Relaxed structures: Pm-3m KMgF3(100) on F-43m ZnS(110)

4 cells of KMgF3(100) on 3 of ZnS(110), with [011] along [001]; the film is strained by +2.0% and −3.9% in the plane and +0.8% along its normal. The learned potential PET-MAD placed the film on the substrate, for up to three pairs of terminations. DFT then relaxed up to 6 Å on each side of the interface, with the rest of the substrate held and the rest of the film rigid, and the same atoms of each slab alone.

The interface (60 F, 20 K, 20 Mg, 30 S and 30 Zn atoms), relaxed in r2SCAN+rVV10:
160
Lattice="0 5.3705 0 -11.3925 0 0 0 0 51.2" pbc="T T F"
S -7.597 4.121 6.748
S -3.799 4.121 6.748
S -0.002 4.121 6.748
Zn -9.497 3.067 7.313
Zn -5.699 3.067 7.313
Zn -1.902 3.067 7.313
Zn -11.391 5.366 8.688
Zn -7.593 5.366 8.688
Zn -3.796 5.366 8.688
S -9.493 1.343 8.79
S -5.695 1.343 8.79
S -1.898 1.343 8.79
S -11.391 4.047 10.647
S -7.594 4.047 10.647
S -3.796 4.047 10.647
Zn -9.493 2.696 10.696
Zn -5.695 2.696 10.696
Zn -1.898 2.696 10.696
Zn -7.595 0 12.567
Zn -3.797 0 12.567
Zn 0 0 12.567
S -9.494 1.343 12.567
S -5.696 1.343 12.567
S -1.899 1.343 12.567
Zn -9.494 2.685 14.466
Zn -5.696 2.685 14.466
Zn -1.899 2.685 14.466
S -7.595 4.028 14.466
S -3.797 4.028 14.466
S 0 4.028 14.466
Zn -7.595 0 16.364
Zn -3.797 0 16.364
Zn 0 0 16.364
S -9.494 1.343 16.364
S -5.696 1.343 16.364
S -1.899 1.343 16.364
Zn -9.494 2.685 18.263
Zn -5.696 2.685 18.263
Zn -1.899 2.685 18.263
S -7.595 4.028 18.263
S -3.797 4.028 18.263
S 0 4.028 18.263
Zn -7.617 0.011 20.146
Zn -3.782 0.01 20.146
S -5.699 1.325 20.125
S -9.508 1.353 20.177
S -1.892 1.354 20.178
Zn -0.004 5.35 20.172
Zn -5.704 2.678 21.987
S -7.577 4.044 22.05
S -3.829 4.043 22.05
Zn -9.44 2.676 22.114
Zn -1.966 2.675 22.117
S -0.007 3.963 22.084
Zn -0.009 0.29 23.606
Zn -7.463 0.168 23.781
Zn -3.949 0.167 23.779
S -9.444 1.331 23.99
S -1.966 1.331 23.994
S -5.705 1.584 23.973
F -7.2 4.763 25.808
F -4.234 4.764 25.808
Mg -5.716 3.336 26.288
Mg -8.666 0.789 26.503
Mg -2.772 0.787 26.508
F -10.016 4.75 26.453
F -1.427 4.745 26.46
F -7.195 2.086 26.621
F -4.239 2.087 26.624
Mg -0.024 3.43 26.686
F -10.042 2.098 26.831
F -1.394 2.094 26.838
F -5.72 3.611 28.335
K -5.719 0.819 28.448
F -8.491 0.617 28.483
F -2.953 0.615 28.485
K -8.559 3.407 28.494
K -2.874 3.406 28.498
K -0.017 0.751 28.566
F -0.022 3.545 28.612
F -7.127 2.098 30.432
F -4.309 2.103 30.433
Mg -8.555 0.739 30.487
Mg -2.886 0.739 30.487
F -9.975 2.091 30.487
F -1.461 2.086 30.487
Mg -0.024 3.442 30.535
Mg -5.72 3.458 30.453
F -7.133 4.778 30.516
F -4.314 4.784 30.518
F -9.98 4.78 30.555
F -1.466 4.775 30.554
F -8.569 0.751 32.492
K -5.721 0.751 32.492
F -2.873 0.751 32.492
K -0.025 0.751 32.492
K -8.569 3.437 32.492
F -5.721 3.437 32.492
K -2.873 3.437 32.492
F -0.025 3.437 32.492
Mg -8.569 0.751 34.483
Mg -2.873 0.751 34.483
F -9.993 2.094 34.483
F -7.145 2.094 34.483
F -4.297 2.094 34.483
F -1.449 2.094 34.483
Mg -5.721 3.437 34.483
Mg -0.025 3.437 34.483
F -9.993 4.779 34.483
F -7.145 4.779 34.483
F -4.297 4.779 34.483
F -1.449 4.779 34.483
F -8.569 0.751 36.473
K -5.721 0.751 36.473
F -2.873 0.751 36.473
K -0.025 0.751 36.473
K -8.569 3.437 36.473
F -5.721 3.437 36.473
K -2.873 3.437 36.473
F -0.025 3.437 36.473
Mg -8.569 0.751 38.463
Mg -2.873 0.751 38.463
F -9.993 2.094 38.463
F -7.145 2.094 38.463
F -4.297 2.094 38.463
F -1.449 2.094 38.463
Mg -5.721 3.437 38.463
Mg -0.025 3.437 38.463
F -9.993 4.779 38.463
F -7.145 4.779 38.463
F -4.297 4.779 38.463
F -1.449 4.779 38.463
F -8.57 0.752 40.459
K -5.724 0.75 40.451
F -2.874 0.752 40.459
K -0.028 0.75 40.451
K -8.572 3.435 40.451
F -5.722 3.438 40.459
K -2.876 3.435 40.451
F -0.026 3.438 40.459
F -9.993 2.096 42.449
F -7.146 2.094 42.447
F -4.297 2.096 42.449
F -1.45 2.094 42.447
F -9.994 4.779 42.447
F -7.145 4.781 42.449
F -4.298 4.779 42.447
F -1.449 4.781 42.449
Mg -8.571 0.752 42.463
Mg -2.874 0.752 42.463
Mg -5.722 3.438 42.463
Mg -0.026 3.438 42.463
K -5.72 0.754 44.392
K -0.024 0.754 44.392
K -8.568 3.44 44.392
K -2.872 3.44 44.392
F -8.571 0.754 44.453
F -2.875 0.754 44.453
F -5.723 3.44 44.453
F -0.027 3.44 44.453

The strained slab of Pm-3m KMgF3(100) alone (60 F, 20 K and 20 Mg atoms), relaxed in r2SCAN+rVV10:
100
Lattice="0 5.3705 0 -11.3925 0 0 0 0 32" pbc="T T F"
F -9.998 2.092 6.999
F -7.149 2.093 6.998
F -4.302 2.091 6.995
F -1.454 2.094 6.997
F -9.998 4.779 6.999
F -7.149 4.777 6.999
F -4.303 4.777 7.002
F -1.454 4.777 6.998
Mg -8.572 0.75 7.113
Mg -2.877 0.75 7.113
Mg -5.725 3.433 7.112
Mg -0.029 3.436 7.114
K -5.725 0.748 9.003
K -0.028 0.751 9.005
K -8.57 3.435 9.007
K -2.876 3.437 9.004
F -8.573 0.75 9.062
F -2.877 0.752 9.062
F -5.727 3.431 9.059
F -0.032 3.435 9.062
F -9.995 2.092 11.045
F -7.145 2.086 11.047
F -4.296 2.096 11.047
F -1.45 2.091 11.047
F -9.999 4.778 11.046
F -7.153 4.771 11.044
F -4.305 4.781 11.043
F -1.454 4.776 11.044
Mg -8.572 0.748 11.054
Mg -2.876 0.75 11.054
Mg -5.724 3.433 11.054
Mg -0.028 3.434 11.054
F -8.573 0.749 13.044
K -5.725 0.749 13.044
F -2.876 0.749 13.044
K -0.028 0.749 13.044
K -8.573 3.434 13.044
F -5.725 3.434 13.044
K -2.876 3.434 13.044
F -0.028 3.434 13.044
Mg -8.573 0.749 15.034
Mg -2.876 0.749 15.034
F -9.997 2.091 15.034
F -7.149 2.091 15.034
F -4.301 2.091 15.034
F -1.452 2.091 15.034
Mg -5.725 3.434 15.034
Mg -0.028 3.434 15.034
F -9.997 4.777 15.034
F -7.149 4.777 15.034
F -4.301 4.777 15.034
F -1.452 4.777 15.034
F -8.573 0.749 17.025
K -5.725 0.749 17.025
F -2.876 0.749 17.025
K -0.028 0.749 17.025
K -8.573 3.434 17.025
F -5.725 3.434 17.025
K -2.876 3.434 17.025
F -0.028 3.434 17.025
Mg -8.573 0.749 19.015
Mg -2.876 0.749 19.015
F -9.997 2.091 19.015
F -7.149 2.091 19.015
F -4.301 2.091 19.015
F -1.452 2.091 19.015
Mg -5.725 3.434 19.015
Mg -0.028 3.434 19.015
F -9.997 4.777 19.015
F -7.149 4.777 19.015
F -4.301 4.777 19.015
F -1.452 4.777 19.015
F -8.574 0.75 21.011
K -5.728 0.747 21.003
F -2.877 0.75 21.011
K -0.032 0.747 21.003
K -8.576 3.433 21.003
F -5.726 3.435 21.011
K -2.88 3.433 21.003
F -0.029 3.435 21.011
Mg -8.574 0.75 23.015
Mg -2.878 0.75 23.015
F -9.997 2.093 23.001
F -7.149 2.092 22.999
F -4.301 2.093 23.001
F -1.453 2.092 22.999
Mg -5.726 3.435 23.015
Mg -0.03 3.435 23.015
F -9.998 4.777 22.999
F -7.149 4.778 23.001
F -4.301 4.777 22.999
F -1.452 4.778 23.001
K -5.724 0.752 24.944
K -0.028 0.752 24.944
K -8.572 3.437 24.944
K -2.876 3.437 24.944
F -8.575 0.752 25.005
F -2.879 0.752 25.005
F -5.727 3.437 25.005
F -0.03 3.437 25.005

The interface (60 F, 20 K, 20 Mg, 30 S and 30 Zn atoms), relaxed in r2SCAN+rVV10:
160
Lattice="0 5.3705 0 -11.3925 0 0 0 0 51.84" pbc="T T F"
S -7.597 4.121 6.798
S -3.799 4.121 6.798
S -0.002 4.121 6.798
Zn -9.497 3.067 7.363
Zn -5.699 3.067 7.363
Zn -1.902 3.067 7.363
Zn -11.391 5.366 8.738
Zn -7.593 5.366 8.738
Zn -3.796 5.366 8.738
S -9.493 1.343 8.84
S -5.695 1.343 8.84
S -1.898 1.343 8.84
Zn -9.493 2.696 10.746
Zn -5.695 2.696 10.746
Zn -1.898 2.696 10.746
S -11.391 4.047 10.697
S -7.594 4.047 10.697
S -3.796 4.047 10.697
Zn -7.595 0 12.617
Zn -3.797 0 12.617
Zn 0 0 12.617
S -9.494 1.343 12.617
S -5.696 1.343 12.617
S -1.899 1.343 12.617
Zn -9.494 2.685 14.515
Zn -5.696 2.685 14.515
Zn -1.899 2.685 14.515
S -7.595 4.028 14.515
S -3.797 4.028 14.515
S 0 4.028 14.515
Zn -7.595 0 16.414
Zn -3.797 0 16.414
Zn 0 0 16.414
S -9.494 1.343 16.414
S -5.696 1.343 16.414
S -1.899 1.343 16.414
Zn -9.494 2.685 18.313
Zn -5.696 2.685 18.313
Zn -1.899 2.685 18.313
S -7.595 4.028 18.313
S -3.797 4.028 18.313
S 0 4.028 18.313
Zn -7.584 0.017 20.183
Zn -3.795 0 20.209
Zn -0.003 0.021 20.177
S -9.489 1.359 20.219
S -5.687 1.364 20.234
S -1.903 1.365 20.233
S -7.581 4.028 22.085
S -3.791 4.036 22.137
S -0.002 4.029 22.076
Zn -9.488 2.695 22.16
Zn -5.679 2.675 22.196
Zn -1.903 2.676 22.195
Zn -11.379 0.378 23.545
Zn -7.598 0.372 23.57
Zn -3.784 0.333 23.711
S -5.697 1.432 24.143
S -1.878 1.439 24.146
S -9.491 1.455 24.097
F -3.629 0.169 26.956
K -3.611 2.868 27.035
F -0.716 2.934 27.038
F -9.286 0.176 27.057
K -6.475 0.226 27.148
K -0.735 0.23 27.129
K -9.298 2.888 27.106
F -6.496 2.937 27.055
Mg -9.301 0.209 29.034
Mg -3.608 0.206 28.983
F -10.727 1.555 29.045
F -5.024 1.556 29.005
F -2.188 1.554 28.991
Mg -6.455 2.903 29.021
Mg -0.758 2.904 29.009
F -5.025 4.24 29.032
F -2.188 4.241 29.016
F -7.878 1.555 29.058
F -10.729 4.245 29.071
F -7.877 4.243 29.085
F -9.307 0.22 31.035
K -6.448 0.213 31.036
F -3.602 0.218 31.01
K -0.765 0.213 31.032
K -9.304 2.899 31.037
F -6.436 2.893 31.026
K -3.605 2.898 31.02
F -0.777 2.893 31.02
Mg -9.303 0.213 33.02
Mg -3.606 0.213 33.02
F -10.727 1.556 33.02
F -7.879 1.556 33.02
F -5.03 1.556 33.02
F -2.182 1.556 33.02
Mg -6.455 2.899 33.02
Mg -0.758 2.899 33.02
F -10.727 4.241 33.02
F -7.879 4.241 33.02
F -5.03 4.241 33.02
F -2.182 4.241 33.02
F -9.303 0.213 35.011
K -6.455 0.213 35.011
F -3.606 0.213 35.011
K -0.758 0.213 35.011
K -9.303 2.899 35.011
F -6.455 2.899 35.011
K -3.606 2.899 35.011
F -0.758 2.899 35.011
Mg -9.303 0.213 37.001
Mg -3.606 0.213 37.001
F -10.727 1.556 37.001
F -7.879 1.556 37.001
F -5.03 1.556 37.001
F -2.182 1.556 37.001
Mg -6.455 2.899 37.001
Mg -0.758 2.899 37.001
F -10.727 4.241 37.001
F -7.879 4.241 37.001
F -5.03 4.241 37.001
F -2.182 4.241 37.001
F -9.303 0.213 38.991
K -6.455 0.213 38.991
F -3.606 0.213 38.991
K -0.758 0.213 38.991
K -9.303 2.899 38.991
F -6.455 2.899 38.991
K -3.606 2.899 38.991
F -0.758 2.899 38.991
Mg -9.302 0.214 40.981
Mg -3.606 0.214 40.981
F -10.728 1.556 40.99
F -7.88 1.556 40.989
F -5.032 1.556 40.99
F -2.184 1.556 40.989
Mg -6.454 2.9 40.981
Mg -0.758 2.9 40.981
F -10.728 4.242 40.989
F -7.88 4.241 40.99
F -5.032 4.242 40.989
F -2.183 4.241 40.99
F -9.304 0.215 42.974
K -6.457 0.215 43.027
F -3.608 0.215 42.974
K -0.76 0.215 43.027
K -9.305 2.901 43.027
F -6.456 2.9 42.974
K -3.609 2.901 43.027
F -0.76 2.9 42.974
Mg -9.303 0.215 44.92
Mg -3.607 0.215 44.92
Mg -6.455 2.9 44.92
Mg -0.759 2.9 44.92
F -10.728 1.556 45.037
F -7.882 1.559 45.033
F -5.032 1.556 45.037
F -2.185 1.559 45.033
F -10.73 4.244 45.033
F -7.88 4.242 45.037
F -5.034 4.244 45.033
F -2.184 4.242 45.037

The strained slab of Pm-3m KMgF3(100) alone (60 F, 20 K and 20 Mg atoms), relaxed in r2SCAN+rVV10:
100
Lattice="0 5.3705 0 -11.3925 0 0 0 0 32" pbc="T T F"
F -9.301 0.215 6.998
F -3.602 0.216 6.998
F -6.455 2.9 6.997
F -0.757 2.9 6.998
K -6.454 0.215 7.061
K -0.755 0.216 7.059
K -9.299 2.901 7.062
K -3.601 2.9 7.061
Mg -9.3 0.214 8.982
Mg -3.604 0.214 8.981
F -10.726 1.556 9.003
F -7.877 1.558 9.003
F -5.029 1.556 9.001
F -2.181 1.558 9.004
Mg -6.452 2.9 8.981
Mg -0.756 2.9 8.982
F -10.723 4.241 9.002
F -7.876 4.243 9.002
F -5.027 4.242 9.001
F -2.179 4.243 9.003
F -9.3 0.214 10.989
K -6.449 0.215 10.999
F -3.606 0.214 10.989
K -0.755 0.216 10.998
K -9.299 2.899 11
F -6.451 2.9 10.989
K -3.604 2.899 10.997
F -0.756 2.9 10.989
Mg -9.3 0.214 12.987
Mg -3.604 0.214 12.987
F -10.724 1.556 12.987
F -7.876 1.556 12.987
F -5.028 1.556 12.987
F -2.18 1.556 12.987
Mg -6.452 2.899 12.987
Mg -0.756 2.899 12.987
F -10.724 4.242 12.987
F -7.876 4.242 12.987
F -5.028 4.242 12.987
F -2.18 4.242 12.987
F -9.3 0.214 14.977
K -6.452 0.214 14.977
F -3.604 0.214 14.977
K -0.756 0.214 14.977
K -9.3 2.899 14.977
F -6.452 2.899 14.977
K -3.604 2.899 14.977
F -0.756 2.899 14.977
Mg -9.3 0.214 16.968
Mg -3.604 0.214 16.968
F -10.724 1.556 16.968
F -7.876 1.556 16.968
F -5.028 1.556 16.968
F -2.18 1.556 16.968
Mg -6.452 2.899 16.968
Mg -0.756 2.899 16.968
F -10.724 4.242 16.968
F -7.876 4.242 16.968
F -5.028 4.242 16.968
F -2.18 4.242 16.968
F -9.3 0.214 18.958
K -6.452 0.214 18.958
F -3.604 0.214 18.958
K -0.756 0.214 18.958
K -9.3 2.899 18.958
F -6.452 2.899 18.958
K -3.604 2.899 18.958
F -0.756 2.899 18.958
Mg -9.3 0.215 20.948
Mg -3.603 0.215 20.948
Mg -6.451 2.9 20.948
Mg -0.755 2.9 20.948
F -10.725 1.556 20.956
F -7.877 1.557 20.956
F -5.029 1.556 20.956
F -2.181 1.557 20.956
F -10.726 4.242 20.956
F -7.877 4.241 20.956
F -5.029 4.242 20.956
F -2.181 4.241 20.956
F -9.302 0.215 22.94
F -3.605 0.215 22.94
F -6.454 2.901 22.94
F -0.757 2.901 22.94
K -6.454 0.216 22.994
K -0.758 0.216 22.994
K -9.302 2.901 22.994
K -3.606 2.901 22.994
Mg -9.3 0.215 24.887
Mg -3.604 0.215 24.887
Mg -6.452 2.901 24.887
Mg -0.756 2.901 24.887
F -10.726 1.557 25.004
F -7.879 1.559 25
F -5.029 1.557 25.004
F -2.183 1.559 25
F -10.727 4.244 25
F -7.878 4.242 25.004
F -5.031 4.244 25
F -2.181 4.242 25.004
